Relaxed structures from a DFT study of interstitial H in amorphous In-Ga-Zn oxide (In:Ga:Zn = 4:1:1)

They can include metastable forms and reference structures, such as a clean host or a free molecule. Learned potentials proposed many of the starting structures, and made any amorphous part.

A periodic cell (Ga12HIn48O102Zn12, charge -1), relaxed in r2SCAN:
175
Lattice="13.1745 0 0 0 13.1745 0 0 0 13.1745" pbc="T T T"
O 6.998 9.429 0.083
In 7.718 0.349 0.168
In 10.234 3.702 0.257
In 5.643 11.04 0.332
Zn 3.601 8.671 0.368
Ga 2.812 0.161 0.547
Ga 10.934 7.134 0.483
O 7.76 6.537 0.583
O 1.119 12.667 0.596
O 12.739 7.182 0.73
O 1.373 3.397 0.814
Ga 10.681 10.713 0.833
O 4.853 7.12 0.866
Ga 6.562 7.892 0.904
O 6.209 1.792 1.124
O 12.556 10.291 1.18
O 11.186 12.48 1.208
O 8.957 1.662 1.326
Zn 12.971 2.44 1.325
In 0.524 5.371 1.252
O 2.084 9.689 1.311
O 4.051 12.201 1.376
O 3.467 1.618 1.496
O 3.81 4.675 1.579
O 6.971 12.258 1.72
O 11.963 4.234 1.768
O 4.769 9.72 1.875
O 9.188 4.319 1.987
Zn 5.337 0.338 2.194
In 7.547 3.013 2.188
Ga 2.857 3.178 2.228
O 10.171 7.227 2.154
In 0.412 8.602 2.154
O 9.666 10.184 2.324
In 13.09 12.214 2.328
In 10.457 0.775 2.431
O 1.527 6.711 2.438
Ga 3.228 10.822 2.42
In 5.082 5.912 2.634
In 8.397 6.27 2.632
O 12.63 1.154 2.706
O 6.767 7.712 2.769
Zn 8.285 11.47 2.958
O 6.789 4.894 3.187
O 1.876 11.986 3.199
Ga 10.309 8.728 3.264
O 1.453 3.248 3.496
In 10.777 4.252 3.525
O 12.087 8.699 3.618
In 5.552 9.209 3.749
O 4.203 7.423 3.817
H 12.068 11.688 3.817
O 4.127 3.265 3.875
O 10.329 2.251 3.968
Ga 2.308 7.099 4.005
O 9.464 12.79 3.967
O 4.91 0.406 4.085
O 7.177 2.415 4.179
O 1.547 8.745 4.215
O 7 10.73 4.306
O 4.018 10.782 4.254
In 13.046 2.094 4.547
O 9.371 5.501 4.488
Ga 5.375 2.153 4.622
O 9.199 8.297 4.645
In 2.778 12.899 4.82
O 12.334 4.031 4.913
In 8.871 1.354 5.205
In 2.538 3.754 5.194
O 2.724 5.812 5.208
In 7.682 4.597 5.349
Zn 2.5 9.952 5.343
Zn 12.699 8.616 5.424
In 10.994 12.089 5.447
In 5.823 12.082 5.482
O 12.59 0.395 5.664
O 1.87 1.448 5.727
O 6.081 8.392 5.727
In 4.681 6.697 5.765
In 8.004 9.524 5.834
O 5.863 5.109 6.149
Zn 9.75 6.983 6.092
O 7.243 0.323 6.212
O 1.691 11.599 6.245
O 11.823 10.311 6.285
O 5.207 2.376 6.441
Zn 12.214 5.225 6.353
O 11.711 7.144 6.417
O 8.433 3.015 6.548
O 9.306 11.044 6.466
O 4.185 12.942 6.52
O 9.971 0.395 6.782
O 0.996 8.641 6.923
O 3.715 9.813 6.929
Ga 0.541 0.589 7.167
O 2.702 3.662 7.219
O 8.457 5.767 7.153
O 6.641 10.827 7.214
O 9.075 8.491 7.437
In 3.497 1.772 7.49
O 3.702 7.196 7.458
In 6.86 2.04 7.615
O 0.617 5.493 7.554
In 0.276 10.568 7.567
In 5.535 9.081 7.729
In 3.204 11.708 7.842
In 8.23 12.362 7.754
O 12.782 2.022 7.977
Zn 6.325 5.405 8.029
O 11.323 4.743 8.058
Ga 2.615 8.611 8.068
In 10.365 10.04 8.096
O 2.059 0.423 8.331
In 9.35 4.223 8.263
In 2.657 5.48 8.317
In 12.936 7.325 8.26
O 12.732 12.443 8.263
In 11.026 0.912 8.477
O 6.474 7.347 8.575
In 13.098 3.887 8.85
O 12.196 9.321 8.864
O 1.981 10.267 8.894
O 6.987 3.674 9.007
O 7.151 0.551 9.076
O 9.818 11.926 9.134
O 9.631 2.356 9.166
O 4.607 5.319 9.194
O 1.773 7.354 9.224
In 8.534 7.45 9.15
O 4.219 1.829 9.489
O 4.393 8.985 9.518
O 4.095 12.135 9.725
O 1.674 4.421 9.899
O 9.257 5.646 9.991
O 9.73 9.084 10.108
Zn 13.042 12.207 10.178
In 5.171 3.658 10.344
In 2.506 0.593 10.433
O 12.403 6.947 10.4
In 5.239 7.183 10.369
In 5.566 0.242 10.527
O 11.68 0.551 10.496
In 3.184 10.401 10.636
In 8.198 2.254 10.653
O 12.139 3.763 10.777
Zn 11.123 5.483 10.752
In 11.822 8.998 10.967
O 7.491 7.659 11.066
O 1.579 11.923 11.068
In 1.364 7.143 11.246
In 10.194 12.291 11.208
O 0.962 1.784 11.288
Ga 12.276 2.027 11.409
O 6.207 2.092 11.407
O 11.998 11.098 11.444
O 5.861 5.432 11.583
O 0.774 9.086 11.643
O 8.965 0.673 11.731
O 3.526 7.341 11.719
In 1.71 3.644 11.822
In 8.018 5.677 11.872
O 3.812 3.606 12.036
In 8.637 9.238 11.967
O 3.704 0.632 12.149
O 6.416 12.376 12.102
O 8.57 3.679 12.155
O 4.023 10.194 12.429
O 1.654 5.619 12.612
O 10.401 5.713 12.616
O 9.344 11.114 12.706
In 3.989 5.582 12.816
O 10.574 8.74 12.795
In 0.737 10.831 12.773
Zn 4.774 2.163 13.007
O 11.623 2.177 13.105

A periodic cell (Ga12HIn48O102Zn12, charge -1), relaxed in HSE06:
175
Lattice="13.1745 0 0 0 13.1745 0 0 0 13.1745" pbc="T T T"
O 7.012 9.424 0.072
In 7.708 0.336 0.172
In 10.243 3.738 0.239
In 5.65 11.028 0.326
Zn 3.609 8.683 0.393
Ga 2.823 0.154 0.544
Ga 10.933 7.144 0.484
O 7.739 6.511 0.567
O 1.136 12.645 0.6
O 1.369 3.429 0.822
O 12.726 7.192 0.765
O 4.864 7.121 0.86
Ga 6.574 7.891 0.897
Ga 10.692 10.752 0.858
O 6.214 1.781 1.125
In 0.522 5.392 1.241
O 12.559 10.309 1.175
O 11.205 12.504 1.237
O 8.941 1.605 1.343
Zn 12.955 2.477 1.335
O 2.094 9.678 1.353
O 4.058 12.195 1.372
O 3.456 1.629 1.471
O 3.823 4.687 1.582
O 6.979 12.238 1.713
O 11.962 4.268 1.778
O 4.796 9.725 1.872
O 9.187 4.284 1.962
O 10.122 7.256 2.129
Zn 5.355 0.312 2.199
In 7.566 2.97 2.206
Ga 2.864 3.184 2.217
In 0.408 8.611 2.16
O 9.677 10.2 2.332
In 13.108 12.241 2.334
O 1.53 6.719 2.423
Ga 3.234 10.824 2.427
In 10.452 0.772 2.461
In 5.112 5.916 2.619
In 8.396 6.227 2.593
O 12.623 1.184 2.719
O 6.778 7.699 2.758
Zn 8.285 11.471 2.979
O 6.795 4.875 3.172
O 1.896 12.019 3.202
Ga 10.296 8.729 3.262
O 1.489 3.24 3.516
In 10.774 4.225 3.523
O 12.076 8.693 3.604
In 5.561 9.2 3.744
O 4.223 7.407 3.811
H 12.103 11.712 3.822
O 10.249 2.259 3.948
O 4.146 3.235 3.868
Ga 2.324 7.094 3.982
O 9.483 12.783 3.998
O 4.923 0.377 4.093
O 7.17 2.38 4.175
O 1.53 8.712 4.246
O 4.002 10.733 4.242
O 6.99 10.726 4.326
O 9.367 5.49 4.445
Ga 5.382 2.123 4.628
In 13.108 2.09 4.554
O 9.218 8.329 4.674
In 2.781 12.881 4.84
O 12.319 3.99 4.91
In 8.862 1.35 5.222
In 2.597 3.765 5.179
O 2.741 5.812 5.184
In 7.696 4.619 5.353
Zn 12.692 8.618 5.418
Zn 2.501 9.932 5.355
In 5.836 12.081 5.505
In 11.002 12.102 5.473
O 12.583 0.417 5.674
O 1.872 1.424 5.737
O 6.072 8.401 5.732
In 4.675 6.709 5.768
In 8.006 9.533 5.85
O 5.874 5.135 6.132
Zn 9.759 7.003 6.102
O 7.252 0.313 6.227
Zn 12.226 5.211 6.343
O 11.829 10.329 6.287
O 1.694 11.582 6.256
O 5.203 2.338 6.448
O 11.726 7.136 6.421
O 8.407 3.019 6.539
O 9.308 11.047 6.491
O 4.182 12.91 6.515
O 9.973 0.402 6.801
O 0.997 8.648 6.954
O 3.716 9.806 6.952
O 8.479 5.762 7.12
Ga 0.537 0.584 7.177
O 2.728 3.667 7.192
O 6.647 10.817 7.224
In 3.488 1.775 7.498
O 3.681 7.179 7.454
O 9.065 8.499 7.458
In 6.862 2.044 7.62
O 0.607 5.491 7.573
In 0.276 10.563 7.577
In 5.536 9.082 7.732
In 3.194 11.703 7.846
In 8.232 12.364 7.767
O 12.789 2.01 8.005
O 11.314 4.684 8.017
Zn 6.299 5.402 8.025
Ga 2.621 8.606 8.087
In 10.357 10.045 8.106
O 2.066 0.424 8.334
In 9.341 4.235 8.255
In 2.641 5.465 8.322
In 12.946 7.333 8.256
O 12.742 12.437 8.26
In 11.018 0.955 8.478
O 6.47 7.346 8.584
In 13.083 3.886 8.849
O 12.182 9.327 8.859
O 1.993 10.265 8.914
O 6.956 3.68 8.992
O 7.128 0.545 9.062
O 9.582 2.361 9.148
O 9.798 11.915 9.144
O 4.585 5.317 9.199
O 1.776 7.341 9.236
In 8.523 7.474 9.169
O 4.202 1.833 9.493
O 4.398 8.98 9.518
O 4.107 12.141 9.713
O 1.677 4.358 9.874
O 9.25 5.664 9.969
O 9.721 9.099 10.11
Zn 13.036 12.223 10.172
In 5.159 3.66 10.338
In 2.5 0.604 10.435
O 12.399 6.961 10.374
In 5.214 7.17 10.355
In 5.566 0.251 10.523
O 11.659 0.572 10.49
In 3.22 10.43 10.632
In 8.198 2.254 10.667
O 12.111 3.762 10.748
Zn 11.118 5.501 10.748
In 11.812 9.003 10.957
O 7.506 7.662 11.073
O 1.582 11.932 11.062
In 1.364 7.17 11.25
In 10.187 12.294 11.196
O 0.961 1.798 11.303
Ga 12.276 2.043 11.403
O 6.205 2.103 11.385
O 11.995 11.111 11.427
O 5.854 5.442 11.563
O 8.933 0.652 11.721
O 3.522 7.322 11.717
O 0.731 9.08 11.674
In 1.721 3.652 11.819
In 7.999 5.678 11.851
O 3.815 3.624 12.037
In 8.656 9.236 11.975
O 3.694 0.633 12.14
O 8.594 3.698 12.124
O 6.389 12.39 12.112
O 4.033 10.182 12.422
O 1.622 5.624 12.583
O 10.419 5.721 12.615
O 9.382 11.108 12.703
In 3.994 5.587 12.818
O 10.579 8.719 12.761
In 0.701 10.849 12.75
Zn 4.771 2.158 13.007
O 11.623 2.223 13.093

A periodic cell (Ga12HIn48O102Zn12, charge -1), relaxed in r2SCAN:
175
Lattice="13.1745 0 0 0 13.1745 0 0 0 13.1745" pbc="T T T"
In 7.778 0.191 0.156
In 10.2 3.763 0.332
In 5.58 11.02 0.272
Zn 3.658 8.649 0.354
O 1.214 12.703 0.434
Ga 2.91 0.178 0.472
Ga 10.904 7.18 0.514
O 7.947 6.679 0.592
O 1.206 3.421 0.7
O 12.727 7.268 0.674
Ga 10.725 10.691 0.793
Ga 6.604 7.898 0.937
O 6.227 1.524 1.02
O 4.982 6.979 0.999
O 12.629 10.364 1.127
In 0.482 5.442 1.159
O 8.958 1.632 1.319
Zn 12.841 2.482 1.318
O 2.074 9.686 1.261
O 11.204 12.462 1.325
O 3.437 1.695 1.381
H 6.194 4.241 1.431
O 4.054 12.211 1.402
O 3.43 4.802 1.578
O 7.005 12.11 1.703
O 11.925 4.27 1.771
O 4.709 9.688 1.837
In 7.462 3.01 1.971
Ga 2.633 3.189 1.987
O 9.12 4.359 2.078
In 0.004 12.326 2.088
Zn 5.457 0.208 2.233
O 10.288 7.223 2.249
In 0.422 8.64 2.158
O 9.741 10.207 2.318
Ga 3.197 10.801 2.403
In 10.429 0.796 2.482
O 1.379 6.714 2.488
O 12.635 1.146 2.689
In 5.049 5.448 2.684
In 8.418 6.409 2.724
O 7.142 8.189 2.672
Zn 8.31 11.382 2.973
O 1.78 11.968 3.155
Ga 10.356 8.775 3.291
O 1.522 3.116 3.465
In 10.759 4.283 3.558
O 12.144 8.915 3.639
O 6.814 5.501 3.72
O 4.352 7.313 3.715
In 5.598 9.177 3.685
O 4.337 3.543 3.829
Ga 2.449 7.136 3.873
O 4.878 0.503 4.047
O 10.392 2.254 4.023
O 7.199 2.464 4.022
O 9.514 12.763 4.014
O 1.746 8.813 4.06
O 4.01 10.879 4.202
O 6.984 10.773 4.33
In 13.039 2.074 4.559
Ga 5.431 2.244 4.56
O 9.495 5.575 4.59
O 9.29 8.392 4.71
In 2.762 12.899 4.757
O 12.412 4.04 4.858
In 2.608 3.837 5.06
In 8.815 1.45 5.183
O 2.741 5.878 5.154
Zn 2.525 9.979 5.311
Zn 12.638 8.647 5.446
O 12.55 0.271 5.545
In 7.718 4.803 5.486
In 5.801 12.128 5.462
In 10.855 12.163 5.62
O 1.78 1.394 5.689
In 4.77 6.661 5.69
O 6.099 8.409 5.707
In 7.984 9.557 5.846
Zn 9.806 7.041 6.114
O 7.217 0.384 6.182
O 1.665 11.607 6.216
O 5.844 5.083 6.347
Zn 12.252 5.235 6.3
O 11.784 10.376 6.251
O 5.174 2.373 6.38
O 11.746 7.159 6.425
O 8.385 3.091 6.549
O 9.244 11.088 6.546
O 4.145 12.968 6.465
O 9.89 0.505 6.826
O 0.97 8.655 6.852
O 3.722 9.83 6.893
Ga 0.516 0.525 7.09
O 2.695 3.685 7.084
O 8.546 5.866 7.246
O 6.588 10.864 7.215
In 3.451 1.794 7.433
O 3.739 7.221 7.387
O 0.627 5.518 7.533
O 9.063 8.543 7.464
In 0.255 10.576 7.545
In 6.8 2.122 7.607
In 5.524 9.064 7.713
O 12.755 1.999 7.843
In 3.191 11.724 7.794
In 8.144 12.416 7.778
O 11.35 4.689 7.975
Ga 2.59 8.599 7.956
Zn 6.228 5.432 8.172
In 2.678 5.488 8.236
In 10.321 10.076 8.161
O 12.691 12.443 8.234
O 2.033 0.427 8.286
In 9.376 4.246 8.288
In 12.936 7.329 8.261
In 11.003 0.969 8.496
O 6.476 7.36 8.596
In 13.123 3.851 8.764
O 12.181 9.337 8.837
O 1.996 10.236 8.834
O 6.954 3.71 9.048
O 7.109 0.618 9.055
In 8.552 7.408 9.126
O 9.773 11.97 9.133
O 9.633 2.409 9.23
O 1.804 7.361 9.184
O 4.529 5.386 9.294
O 4.187 1.865 9.437
O 4.483 9.013 9.562
O 4.111 12.158 9.653
O 1.747 4.288 9.758
O 9.31 5.631 10.028
O 9.736 9.105 10.144
Zn 13.019 12.215 10.172
In 2.494 0.606 10.381
In 5.113 3.675 10.356
O 12.412 6.974 10.381
In 5.302 7.244 10.442
In 5.556 0.256 10.523
O 11.683 0.581 10.485
In 3.236 10.425 10.551
In 8.174 2.305 10.694
O 12.222 3.789 10.735
Zn 11.172 5.487 10.784
O 7.538 7.633 11.037
In 11.812 9.023 10.968
O 1.582 11.917 10.971
In 1.404 7.202 11.213
In 10.181 12.304 11.186
O 0.967 1.781 11.281
O 6.179 2.124 11.379
Ga 12.283 2.058 11.402
O 11.958 11.119 11.427
O 5.872 5.464 11.605
O 0.744 9.102 11.578
O 8.938 0.673 11.701
In 1.7 3.674 11.726
O 3.564 7.422 11.838
In 8.031 5.704 11.919
In 8.602 9.261 11.978
O 6.425 12.304 12.037
O 3.766 0.612 12.059
O 3.802 3.626 12.08
O 8.533 3.7 12.238
O 1.624 5.637 12.513
O 3.808 10.318 12.46
O 10.447 5.736 12.639
In 0.942 10.779 12.741
O 9.321 11.174 12.745
O 10.551 8.813 12.848
In 4.031 5.602 12.856
Zn 4.829 2.148 12.988
O 6.809 9.367 13.041
O 11.551 2.209 13.066

A periodic cell (Ga12HIn48O102Zn12, charge -1), relaxed in HSE06:
175
Lattice="13.1745 0 0 0 13.1745 0 0 0 13.1745" pbc="T T T"
In 7.761 0.191 0.162
In 10.212 3.806 0.316
In 5.604 11.004 0.276
Zn 3.662 8.649 0.355
O 1.219 12.693 0.43
Ga 2.915 0.165 0.459
Ga 10.906 7.198 0.517
O 7.94 6.648 0.579
O 1.204 3.449 0.709
O 12.717 7.286 0.717
Ga 10.731 10.717 0.818
Ga 6.622 7.886 0.945
O 6.221 1.516 1.016
O 5.004 6.967 0.997
In 0.472 5.466 1.149
O 12.629 10.384 1.137
O 2.076 9.709 1.246
O 8.939 1.579 1.338
Zn 12.827 2.516 1.325
O 3.419 1.692 1.356
H 6.239 4.213 1.408
O 4.057 12.199 1.384
O 11.222 12.475 1.373
O 3.491 4.769 1.566
O 7.008 12.1 1.7
O 11.932 4.303 1.785
O 4.721 9.684 1.844
In 7.476 2.976 1.991
Ga 2.63 3.189 1.968
O 9.142 4.322 2.064
In 0.023 12.358 2.088
Zn 5.456 0.195 2.232
O 10.249 7.245 2.232
In 0.438 8.655 2.159
O 9.749 10.216 2.331
O 1.453 6.738 2.409
Ga 3.2 10.801 2.398
In 10.421 0.796 2.51
O 12.638 1.174 2.699
In 5.08 5.431 2.689
In 8.427 6.358 2.689
O 7.143 8.141 2.689
Zn 8.312 11.391 2.989
O 1.784 11.99 3.153
Ga 10.351 8.773 3.293
O 1.578 3.107 3.486
In 10.762 4.257 3.566
O 12.147 8.869 3.63
O 6.859 5.419 3.679
O 4.384 7.291 3.714
In 5.616 9.168 3.68
O 4.385 3.547 3.849
Ga 2.477 7.138 3.828
O 10.338 2.255 4.017
O 7.196 2.38 4.004
O 1.765 8.801 4.045
O 9.528 12.761 4.044
O 4.877 0.484 4.053
O 3.996 10.863 4.193
O 6.977 10.771 4.345
In 13.105 2.069 4.561
Ga 5.442 2.217 4.571
O 9.507 5.572 4.57
O 9.315 8.433 4.743
In 2.769 12.873 4.77
O 12.41 4.004 4.855
In 2.672 3.862 5.048
O 2.736 5.892 5.122
In 8.806 1.447 5.198
Zn 2.53 9.961 5.318
In 7.731 4.839 5.493
Zn 12.609 8.658 5.456
In 5.811 12.131 5.478
O 12.538 0.301 5.563
O 1.785 1.361 5.699
In 4.74 6.694 5.707
O 6.086 8.426 5.716
In 10.858 12.18 5.65
In 7.985 9.57 5.861
Zn 9.812 7.056 6.116
O 7.227 0.371 6.197
O 11.794 10.399 6.245
O 1.671 11.59 6.221
O 5.85 5.133 6.315
Zn 12.256 5.22 6.295
O 5.179 2.346 6.392
O 11.751 7.152 6.439
O 8.355 3.104 6.533
O 4.146 12.941 6.465
O 9.25 11.093 6.57
O 9.889 0.512 6.853
O 0.967 8.666 6.872
O 3.719 9.82 6.915
Ga 0.513 0.527 7.101
O 2.718 3.69 7.061
O 8.556 5.875 7.233
O 6.597 10.857 7.225
In 3.446 1.796 7.433
O 3.694 7.198 7.391
O 9.042 8.557 7.488
In 0.252 10.577 7.547
In 6.808 2.121 7.613
O 0.607 5.516 7.557
In 5.526 9.081 7.721
In 3.181 11.721 7.796
In 8.146 12.416 7.794
O 12.767 1.992 7.883
O 11.329 4.622 7.932
Ga 2.593 8.602 7.987
Zn 6.185 5.431 8.158
In 2.65 5.473 8.246
In 10.305 10.079 8.18
O 12.703 12.44 8.234
O 2.042 0.429 8.288
In 9.359 4.262 8.285
In 12.942 7.345 8.257
In 10.997 1.026 8.498
O 6.456 7.363 8.6
In 13.098 3.857 8.771
O 12.164 9.351 8.829
O 1.997 10.246 8.85
O 7.083 0.605 9.043
O 6.916 3.718 9.028
In 8.527 7.425 9.136
O 9.571 2.414 9.207
O 1.791 7.358 9.198
O 9.741 11.942 9.156
O 4.502 5.377 9.294
O 4.164 1.869 9.437
O 4.452 8.998 9.548
O 4.119 12.16 9.643
O 1.728 4.259 9.748
O 9.294 5.653 10.011
O 9.73 9.102 10.154
Zn 13.016 12.227 10.164
In 5.101 3.667 10.339
In 2.487 0.62 10.378
O 12.396 6.992 10.355
In 5.269 7.234 10.425
In 5.554 0.254 10.523
O 11.661 0.603 10.477
In 3.255 10.453 10.553
In 8.176 2.303 10.716
O 12.173 3.785 10.704
Zn 11.16 5.511 10.78
O 7.528 7.646 11.04
In 11.801 9.031 10.957
O 1.587 11.927 10.977
In 1.397 7.216 11.217
In 10.176 12.31 11.181
O 0.962 1.802 11.285
O 6.176 2.128 11.356
Ga 12.278 2.075 11.399
O 11.963 11.131 11.417
O 5.867 5.47 11.579
O 0.711 9.093 11.603
O 8.916 0.659 11.701
In 1.712 3.685 11.724
O 3.553 7.385 11.844
In 8.004 5.709 11.898
O 3.757 0.614 12.044
In 8.621 9.259 11.986
O 6.409 12.313 12.047
O 3.804 3.642 12.066
O 8.566 3.726 12.202
O 3.888 10.271 12.426
O 1.566 5.635 12.487
O 10.475 5.752 12.641
In 0.885 10.791 12.727
O 9.358 11.172 12.741
O 10.557 8.81 12.833
In 4.063 5.597 12.86
Zn 4.826 2.145 12.982
O 11.549 2.255 13.059
O 6.864 9.37 13.082
